Relaxed surfaces of LaPt2B (P6222)

Miller indices refer to the conventional cell with roughly a = 5.5 Å, c = 7.9 Å. A slab's termination, or an adsorbate's site, needn't be the most stable one. Unless it was free, the lattice is the bulk crystal's, which may come from another functional.

A (11-21) slab (9 B, 9 La and 18 Pt atoms), relaxed in RPBE with the first 14 atoms held:
36
Lattice="9.692 0 0 4.846 8.5866 0 0 0 23.1346" pbc="T T F"
B 7.269 5.028 10.024
B 4.846 2.014 10.465
B 12.115 7.587 10.906
La 2.423 0.279 11.347
Pt 8.934 0.307 11.265
Pt 5.604 0.251 11.429
La 4.846 5.852 11.788
Pt 8.176 5.852 11.788
Pt 11.208 5.852 11.788
Pt 10.45 2.866 12.147
La 7.269 2.838 12.229
Pt 4.088 2.809 12.31
B 2.423 4.117 12.669
B 9.692 1.103 13.11
B 7.301 8.334 8.354
Pt 0.582 0.548 8.744
Pt 4.001 1.06 8.728
La 7.241 1.286 8.677
Pt 6.364 6.581 9.013
La 9.744 6.735 9.083
Pt 12.994 6.926 9.146
La 2.589 3.755 9.473
Pt 5.692 3.713 9.555
B 9.82 2.049 10.017
Pt 9.121 3.976 9.974
B 7.287 6.675 13.624
Pt 8.946 8.066 13.742
La 12.236 7.969 14.03
Pt 5.738 8.049 14.081
Pt 3.265 4.927 14.383
Pt 5.675 1.866 14.512
Pt 6.274 5.038 14.462
La 9.626 5.101 14.452
La 2.479 1.974 14.848
Pt 8.849 2.116 14.8
B 7.129 3.257 15.04

A (11-21) slab (9 B, 9 La and 18 Pt atoms), relaxed in RPBE with the first 20 atoms held:
36
Lattice="9.692 0 0 4.846 8.5866 0 0 0 23.1346" pbc="T T F"
B 7.301 8.334 7.104
La 7.241 1.286 7.427
Pt 0.582 0.548 7.494
Pt 4.001 1.06 7.478
Pt 6.364 6.581 7.763
La 9.744 6.735 7.833
Pt 12.994 6.926 7.896
La 2.589 3.755 8.223
Pt 5.692 3.713 8.305
Pt 9.121 3.976 8.724
B 9.82 2.049 8.767
B 7.269 5.028 8.774
B 4.846 2.014 9.215
B 12.115 7.587 9.656
Pt 8.934 0.307 10.015
La 2.423 0.279 10.097
Pt 5.604 0.251 10.179
La 4.846 5.852 10.538
Pt 8.176 5.852 10.538
Pt 11.208 5.852 10.538
Pt 10.522 2.737 10.864
La 7.246 2.851 10.943
Pt 4.015 2.745 11.022
B 2.407 4.117 11.411
B 9.767 1.004 11.906
B 7.304 6.634 12.384
Pt 8.954 8.036 12.494
La 12.244 7.958 12.768
Pt 5.778 7.99 12.907
Pt 3.286 4.894 13.118
Pt 5.669 1.841 13.223
Pt 6.276 4.995 13.209
La 9.644 5.056 13.172
Pt 8.88 2.104 13.526
La 2.507 1.937 13.623
B 7.138 3.212 13.767

A (11-21) slab with O added as an adsorbate (9 B, 9 La, 1 O and 18 Pt atoms), relaxed in RPBE with the first 22 atoms held:
37
Lattice="9.692 0 0 4.846 8.5866 0 0 0 23.1346" pbc="T T F"
B 7.129 3.257 6.844
La 2.479 1.974 7.037
Pt 8.849 2.116 7.084
Pt 5.675 1.866 7.373
Pt 6.274 5.038 7.422
La 9.626 5.101 7.433
Pt 3.265 4.927 7.502
Pt 5.738 8.049 7.804
La 12.236 7.969 7.855
Pt 8.946 8.066 8.142
B 7.287 6.675 8.261
B 9.692 1.103 8.774
B 2.423 4.117 9.215
Pt 4.088 2.809 9.574
La 7.269 2.838 9.656
Pt 10.45 2.866 9.738
La 4.846 5.852 10.097
Pt 8.176 5.852 10.097
Pt 11.208 5.852 10.097
La 2.423 0.279 10.538
Pt 5.604 0.251 10.456
Pt 8.934 0.307 10.619
B 12.108 7.58 10.968
B 4.96 1.988 11.466
B 9.869 2.086 11.885
Pt 9.001 3.965 11.906
B 7.248 5.197 11.947
Pt 5.74 3.761 12.303
La 2.552 3.725 12.376
Pt 12.847 6.828 12.751
Pt 6.039 6.506 12.922
La 9.692 6.745 12.929
Pt 1.042 0.637 13.062
Pt 3.961 1.124 13.053
La 7.369 1.265 13.155
B 7.244 7.937 14.101
O 8.293 7.553 14.779

A (11-21) slab with O added as an adsorbate (9 B, 9 La, 1 O and 18 Pt atoms), relaxed in RPBE with the first 22 atoms held:
37
Lattice="9.692 0 0 4.846 8.5866 0 0 0 23.1346" pbc="T T F"
B 7.129 3.257 6.844
La 2.479 1.974 7.037
Pt 8.849 2.116 7.084
Pt 5.675 1.866 7.373
Pt 6.274 5.038 7.422
La 9.626 5.101 7.433
Pt 3.265 4.927 7.502
Pt 5.738 8.049 7.804
La 12.236 7.969 7.855
Pt 8.946 8.066 8.142
B 7.287 6.675 8.261
B 9.692 1.103 8.774
B 2.423 4.117 9.215
Pt 4.088 2.809 9.574
La 7.269 2.838 9.656
Pt 10.45 2.866 9.738
La 4.846 5.852 10.097
Pt 8.176 5.852 10.097
Pt 11.208 5.852 10.097
La 2.423 0.279 10.538
Pt 5.604 0.251 10.456
Pt 8.934 0.307 10.619
B 12.121 7.561 10.972
B 4.942 2.023 11.422
B 9.738 2.046 11.714
Pt 9.011 3.995 11.983
B 7.241 5.205 12.014
Pt 5.687 3.773 12.344
La 2.549 3.824 12.362
Pt 13.183 6.657 12.537
Pt 6.255 6.805 12.844
Pt 3.894 1.296 13.112
La 9.764 6.92 13.12
La 7.275 1.166 13.395
Pt 0.918 1.419 13.413
B 7.184 8.514 13.407
O 11.009 8.19 14.347

A (11-21) slab with O added as an adsorbate (9 B, 9 La, 1 O and 18 Pt atoms), relaxed in RPBE with the first 22 atoms held:
37
Lattice="9.692 0 0 4.846 8.5866 0 0 0 23.1346" pbc="T T F"
B 7.129 3.257 6.844
La 2.479 1.974 7.037
Pt 8.849 2.116 7.084
Pt 5.675 1.866 7.373
Pt 6.274 5.038 7.422
La 9.626 5.101 7.433
Pt 3.265 4.927 7.502
Pt 5.738 8.049 7.804
La 12.236 7.969 7.855
Pt 8.946 8.066 8.142
B 7.287 6.675 8.261
B 9.692 1.103 8.774
B 2.423 4.117 9.215
Pt 4.088 2.809 9.574
La 7.269 2.838 9.656
Pt 10.45 2.866 9.738
La 4.846 5.852 10.097
Pt 8.176 5.852 10.097
Pt 11.208 5.852 10.097
La 2.423 0.279 10.538
Pt 5.604 0.251 10.456
Pt 8.934 0.307 10.619
B 12.1 7.567 10.984
B 4.945 2.01 11.434
B 7.245 5.167 11.931
Pt 8.834 3.682 12.004
Pt 5.784 3.693 12.369
La 2.704 3.831 12.446
Pt 13.097 6.862 12.659
Pt 6.256 6.811 12.763
La 9.673 6.525 12.893
Pt 10.431 1.356 13.037
Pt 4.028 1.079 13.138
La 7.331 1.142 13.177
B 7.122 8.572 13.389
B 9.969 3.282 13.742
O 10.583 4.367 14.202

A (11-21) slab (9 B, 9 La and 18 Pt atoms), relaxed in RPBE with the first 22 atoms held:
36
Lattice="9.692 0 0 4.846 8.5866 0 0 0 23.1346" pbc="T T F"
B 7.129 3.257 6.844
La 2.479 1.974 7.037
Pt 8.849 2.116 7.084
Pt 5.675 1.866 7.373
Pt 6.274 5.038 7.422
La 9.626 5.101 7.433
Pt 3.265 4.927 7.502
Pt 5.738 8.049 7.804
La 12.236 7.969 7.855
Pt 8.946 8.066 8.142
B 7.287 6.675 8.261
B 9.692 1.103 8.774
B 2.423 4.117 9.215
Pt 4.088 2.809 9.574
La 7.269 2.838 9.656
Pt 10.45 2.866 9.738
La 4.846 5.852 10.097
Pt 8.176 5.852 10.097
Pt 11.208 5.852 10.097
La 2.423 0.279 10.538
Pt 5.604 0.251 10.456
Pt 8.934 0.307 10.619
B 12.115 7.569 10.998
B 4.914 2.005 11.433
B 9.827 2.075 11.806
Pt 9.101 4 11.921
B 7.276 5.097 11.975
Pt 5.713 3.721 12.35
La 2.6 3.756 12.403
Pt 13.022 6.914 12.742
La 9.745 6.746 12.814
Pt 6.311 6.656 12.877
Pt 0.619 0.666 13.17
Pt 4.021 1.081 13.16
La 7.26 1.269 13.211
B 7.311 8.362 13.524

A (11-21) slab with CO added as an adsorbate (9 B, 1 C, 9 La, 1 O and 18 Pt atoms), relaxed in RPBE with the first 20 atoms held:
38
Lattice="9.692 0 0 4.846 8.5866 0 0 0 23.1346" pbc="T T F"
B 7.301 8.334 7.104
La 7.241 1.286 7.427
Pt 0.582 0.548 7.494
Pt 4.001 1.06 7.478
Pt 6.364 6.581 7.763
La 9.744 6.735 7.833
Pt 12.994 6.926 7.896
La 2.589 3.755 8.223
Pt 5.692 3.713 8.305
Pt 9.121 3.976 8.724
B 9.82 2.049 8.767
B 7.269 5.028 8.774
B 4.846 2.014 9.215
B 12.115 7.587 9.656
Pt 8.934 0.307 10.015
La 2.423 0.279 10.097
Pt 5.604 0.251 10.179
La 4.846 5.852 10.538
Pt 8.176 5.852 10.538
Pt 11.208 5.852 10.538
Pt 10.53 2.722 10.849
La 7.243 2.858 10.948
Pt 4.02 2.777 11.037
B 2.395 4.113 11.443
B 9.761 1.012 11.903
B 7.32 6.642 12.371
Pt 8.969 8.029 12.485
La 12.208 7.975 12.741
Pt 5.74 7.945 12.866
Pt 5.665 1.832 13.209
Pt 6.347 4.985 13.215
La 9.625 4.996 13.172
Pt 3.178 4.84 13.332
La 2.448 1.857 13.615
Pt 8.858 2.022 13.56
B 7.151 3.179 13.776
C 3.6 5.319 15.132
O 3.734 5.526 16.275

A (11-21) slab with CO added as an adsorbate (9 B, 1 C, 9 La, 1 O and 18 Pt atoms), relaxed in RPBE with the first 20 atoms held:
38
Lattice="9.692 0 0 4.846 8.5866 0 0 0 23.1346" pbc="T T F"
B 7.301 8.334 7.104
La 7.241 1.286 7.427
Pt 0.582 0.548 7.494
Pt 4.001 1.06 7.478
Pt 6.364 6.581 7.763
La 9.744 6.735 7.833
Pt 12.994 6.926 7.896
La 2.589 3.755 8.223
Pt 5.692 3.713 8.305
Pt 9.121 3.976 8.724
B 9.82 2.049 8.767
B 7.269 5.028 8.774
B 4.846 2.014 9.215
B 12.115 7.587 9.656
Pt 8.934 0.307 10.015
La 2.423 0.279 10.097
Pt 5.604 0.251 10.179
La 4.846 5.852 10.538
Pt 8.176 5.852 10.538
Pt 11.208 5.852 10.538
La 7.258 2.838 10.944
Pt 10.538 2.753 10.863
Pt 4.008 2.753 11.018
B 2.43 4.14 11.42
B 9.756 1.023 11.902
B 7.297 6.617 12.375
Pt 8.909 8.062 12.462
Pt 5.725 7.944 12.846
La 12.17 7.943 12.847
Pt 5.641 1.905 13.207
Pt 3.493 4.721 13.197
Pt 6.302 4.941 13.182
La 9.621 5.036 13.239
La 2.435 1.864 13.645
Pt 8.855 1.995 13.568
B 7.188 3.2 13.773
C 12.158 5.375 14.661
O 11.321 6.297 14.841

A (11-21) slab with CO added as an adsorbate (9 B, 1 C, 9 La, 1 O and 18 Pt atoms), relaxed in RPBE with the first 22 atoms held:
38
Lattice="9.692 0 0 4.846 8.5866 0 0 0 23.1346" pbc="T T F"
B 7.129 3.257 6.844
La 2.479 1.974 7.037
Pt 8.849 2.116 7.084
Pt 5.675 1.866 7.373
Pt 6.274 5.038 7.422
La 9.626 5.101 7.433
Pt 3.265 4.927 7.502
Pt 5.738 8.049 7.804
La 12.236 7.969 7.855
Pt 8.946 8.066 8.142
B 7.287 6.675 8.261
B 9.692 1.103 8.774
B 2.423 4.117 9.215
Pt 4.088 2.809 9.574
La 7.269 2.838 9.656
Pt 10.45 2.866 9.738
La 4.846 5.852 10.097
Pt 8.176 5.852 10.097
Pt 11.208 5.852 10.097
La 2.423 0.279 10.538
Pt 5.604 0.251 10.456
Pt 8.934 0.307 10.619
B 12.133 7.553 10.979
B 4.905 2.015 11.418
B 9.838 2.075 11.786
Pt 9.069 3.979 11.886
B 7.285 5.098 11.99
Pt 5.68 3.75 12.326
La 2.545 3.767 12.508
Pt 13.211 7.069 12.806
Pt 6.334 6.675 12.867
La 9.696 6.717 12.873
Pt 0.672 0.677 13.141
Pt 4.022 1.116 13.153
La 7.242 1.334 13.22
B 7.361 8.352 13.509
C 12.19 6.352 14.238
O 11.481 5.34 14.468
